Relaxed structures: Fm-3m KI(110) on R32 Ga7Te10(01-12)

4 cells of KI(110) on 1 of Ga7Te10(01-12), with [1-10] along [01-1-1]; the film is strained by +3.1% and +2.5% in the plane and −2.1% along its normal. The learned potential PET-MAD placed the film on the substrate, for up to three pairs of terminations. DFT then relaxed up to 6 Å on each side of the interface, with the rest of the substrate held and the rest of the film rigid, and the same atoms of each slab alone.

The interface (56 Ga, 32 I, 32 K and 80 Te atoms), relaxed in r2SCAN+rVV10:
200
Lattice="10.2237 0 0 0 14.3833 0 0 0 61.44" pbc="T T F"
Te 0.302 5.993 6.783
Te 7.864 12.611 7.613
Ga 4.647 3.674 7.677
Ga 9.065 10.288 7.893
Te 8.714 2.454 8.024
Te 7.324 8.446 8.005
Te 1.292 10.125 8.28
Te 4.728 0.679 8.385
Ga 9.472 0.109 8.468
Ga 1.19 7.513 8.535
Te 3.774 7.214 9.123
Te 2.015 3.575 9.254
Ga 6.684 1.876 9.601
Te 4.523 11.44 9.754
Te 1.132 13.74 10.06
Ga 2.994 1.349 10.243
Ga 6.935 12.198 10.156
Te 6.25 4.316 10.427
Ga 8.119 8.37 10.466
Ga 3.726 4.992 10.595
Te 10.017 6.6 10.728
Ga 4.259 9.128 10.882
Te 8.829 10.8 11.407
Te 7.218 0.077 11.532
Ga 9.834 0.29 12.072
Te 9.843 2.925 12.123
Te 6.194 7.913 12.239
Te 2.182 9.566 12.517
Te 3.702 1.228 12.747
Ga 1.039 7.192 12.985
Te 3.054 5.436 13.143
Ga 1.985 3.023 13.376
Ga 7.157 10.139 13.366
Te 5.43 11.927 13.988
Te 0.318 13.109 13.988
Ga 8.876 3.023 14.6
Ga 3.703 10.139 14.61
Te 7.806 5.436 14.834
Ga 9.821 7.192 14.992
Te 7.158 1.228 15.229
Te 8.678 9.566 15.46
Te 4.666 7.913 15.737
Ga 1.062 0.242 15.941
Te 1.009 2.889 15.857
Te 3.673 0 16.435
Te 2.024 10.773 16.586
Te 4.481 4.233 16.977
Ga 6.587 9.157 17.071
Te 0.924 6.572 17.233
Ga 6.927 4.984 17.316
Ga 2.798 8.413 17.578
Ga 7.956 1.222 17.664
Ga 3.827 12.176 17.926
Te 9.83 13.764 18.009
Ga 4.167 1.965 18.171
Te 6.273 11.425 18.265
Te 8.73 3.581 18.656
Te 7.081 7.192 18.807
Ga 9.692 7.434 19.301
Te 9.745 10.081 19.385
Te 6.088 0.721 19.505
Te 2.076 2.375 19.783
Te 3.596 8.42 20.013
Ga 0.933 0 20.25
Te 2.948 12.628 20.408
Ga 7.051 2.947 20.632
Ga 1.878 10.214 20.642
Te 5.324 4.735 21.254
Te 0.212 5.918 21.254
Ga 3.597 2.947 21.876
Ga 8.77 10.214 21.866
Te 7.7 12.628 22.1
Ga 9.715 0 22.258
Te 7.052 8.42 22.495
Te 8.572 2.375 22.725
Te 4.56 0.721 23.003
Te 0.903 10.081 23.123
Ga 0.956 7.434 23.207
Te 3.567 7.192 23.701
Te 1.918 3.581 23.852
Te 4.375 11.425 24.243
Ga 6.481 1.965 24.337
Te 0.818 13.764 24.499
Ga 6.821 12.176 24.582
Ga 2.692 1.222 24.844
Ga 7.85 8.413 24.93
Ga 3.721 4.984 25.192
Te 9.724 6.572 25.275
Ga 4.061 9.157 25.437
Te 6.167 4.233 25.531
Te 8.624 10.773 25.922
Te 6.975 0 26.073
Ga 9.586 0.242 26.567
Te 9.639 2.889 26.651
Te 5.982 7.913 26.771
Te 1.97 9.566 27.049
Te 3.49 1.228 27.279
Ga 0.827 7.192 27.516
Te 2.842 5.436 27.674
Ga 1.772 3.023 27.908
Ga 6.945 10.139 27.898
Te 5.218 11.927 28.52
Te 0.106 13.109 28.52
Ga 8.664 3.023 29.132
Ga 3.491 10.139 29.142
Te 7.594 5.436 29.366
Ga 9.609 7.192 29.523
Te 6.946 1.228 29.761
Te 8.466 9.566 29.991
Te 4.426 7.882 30.303
Ga 0.876 0.299 30.385
Te 0.805 2.939 30.403
Te 3.496 0.067 30.88
Te 1.835 10.787 31.167
Ga 6.316 9.22 31.564
Te 0.734 6.622 31.842
Ga 6.964 4.987 31.895
Ga 7.766 1.238 32.219
Ga 2.644 8.468 32.179
Te 9.578 13.659 32.274
Ga 3.694 12.242 32.355
Te 4.544 4.297 32.701
Te 6.083 11.438 32.838
Ga 3.843 1.718 32.909
Ga 9.335 8.166 33.114
Te 8.629 3.528 33.31
Te 6.925 7.254 33.348
Te 5.961 0.645 34.092
Ga 0.796 14.333 34.309
Te 1.916 2.239 34.558
Te 3.269 8.387 34.697
Te 9.41 10.129 34.669
Ga 6.281 3.287 34.75
Te 2.824 12.709 34.829
Ga 1.702 10.377 35.241
I 9.236 13.766 36.145
Te 6.229 3.925 37.168
K 6.304 7.578 37.365
K 1.244 7.232 37.625
I 6.266 11.073 37.623
K 6.327 0.241 37.721
K 1.497 0.639 37.939
I 1.197 3.961 37.92
I 1.466 10.672 37.906
I 8.855 7.437 39.941
K 3.886 3.849 40.002
K 8.814 3.827 39.982
I 3.889 7.387 39.984
K 8.822 11.023 39.973
I 3.919 0.181 40.169
I 8.953 0.233 40.155
K 3.993 10.941 40.158
K 1.3 0.2 42.489
K 6.412 0.2 42.489
I 1.3 3.795 42.489
I 6.412 3.795 42.489
K 1.3 7.391 42.489
K 6.412 7.391 42.489
I 1.3 10.987 42.489
I 6.412 10.987 42.489
I 3.856 0.2 44.915
I 8.968 0.2 44.915
K 3.856 3.795 44.915
K 8.968 3.795 44.915
I 3.856 7.391 44.915
I 8.968 7.391 44.915
K 3.856 10.987 44.915
K 8.968 10.987 44.915
K 1.3 0.2 47.342
K 6.412 0.2 47.342
I 1.3 3.795 47.342
I 6.412 3.795 47.342
K 1.3 7.391 47.342
K 6.412 7.391 47.342
I 1.3 10.987 47.342
I 6.412 10.987 47.342
I 3.856 0.2 49.768
I 8.968 0.2 49.768
K 3.856 3.795 49.768
K 8.968 3.795 49.768
I 3.856 7.391 49.768
I 8.968 7.391 49.768
K 3.856 10.987 49.768
K 8.968 10.987 49.768
K 1.302 0.202 52.248
K 6.414 0.202 52.248
I 1.301 3.797 52.206
I 6.413 3.797 52.206
K 1.302 7.394 52.248
K 6.414 7.394 52.248
I 1.301 10.988 52.206
I 6.413 10.988 52.206
K 3.86 3.794 54.485
K 8.972 3.794 54.485
K 3.86 10.985 54.485
K 8.972 10.985 54.485
I 3.858 0.203 54.592
I 8.97 0.203 54.592
I 3.858 7.394 54.592
I 8.97 7.394 54.592

The strained slab of Fm-3m KI(110) alone (32 I and 32 K atoms), relaxed in r2SCAN+rVV10:
64
Lattice="10.2237 0 0 0 14.3833 0 0 0 30.24" pbc="T T F"
I 1.294 3.743 6.66
I 6.411 3.75 6.659
I 1.296 10.937 6.657
I 6.412 10.94 6.655
K 1.303 0.147 6.764
K 6.415 0.148 6.76
K 1.296 7.336 6.765
K 6.413 7.337 6.766
I 3.854 0.15 9.049
I 8.966 0.154 9.048
K 3.853 3.745 8.999
K 8.963 3.744 9.001
I 3.851 7.34 9.048
I 8.965 7.343 9.05
K 3.856 10.934 8.998
K 8.966 10.945 8.999
K 1.295 0.151 11.482
K 6.407 0.151 11.482
I 1.295 3.747 11.482
I 6.407 3.747 11.482
K 1.295 7.342 11.482
K 6.407 7.342 11.482
I 1.295 10.938 11.482
I 6.407 10.938 11.482
I 3.851 0.151 13.909
I 8.963 0.151 13.909
K 3.851 3.747 13.909
K 8.963 3.747 13.909
I 3.851 7.342 13.909
I 8.963 7.342 13.909
K 3.851 10.938 13.909
K 8.963 10.938 13.909
K 1.295 0.151 16.335
K 6.407 0.151 16.335
I 1.295 3.747 16.335
I 6.407 3.747 16.335
K 1.295 7.342 16.335
K 6.407 7.342 16.335
I 1.295 10.938 16.335
I 6.407 10.938 16.335
I 3.851 0.151 18.761
I 8.963 0.151 18.761
K 3.851 3.747 18.761
K 8.963 3.747 18.761
I 3.851 7.342 18.761
I 8.963 7.342 18.761
K 3.851 10.938 18.761
K 8.963 10.938 18.761
K 1.297 0.153 21.241
K 6.409 0.153 21.241
I 1.296 3.748 21.199
I 6.408 3.748 21.199
K 1.297 7.345 21.241
K 6.409 7.345 21.241
I 1.296 10.94 21.199
I 6.408 10.94 21.199
K 3.855 3.745 23.479
K 8.967 3.745 23.479
K 3.855 10.936 23.479
K 8.967 10.936 23.479
I 3.853 0.154 23.585
I 8.965 0.154 23.585
I 3.853 7.346 23.585
I 8.965 7.346 23.585
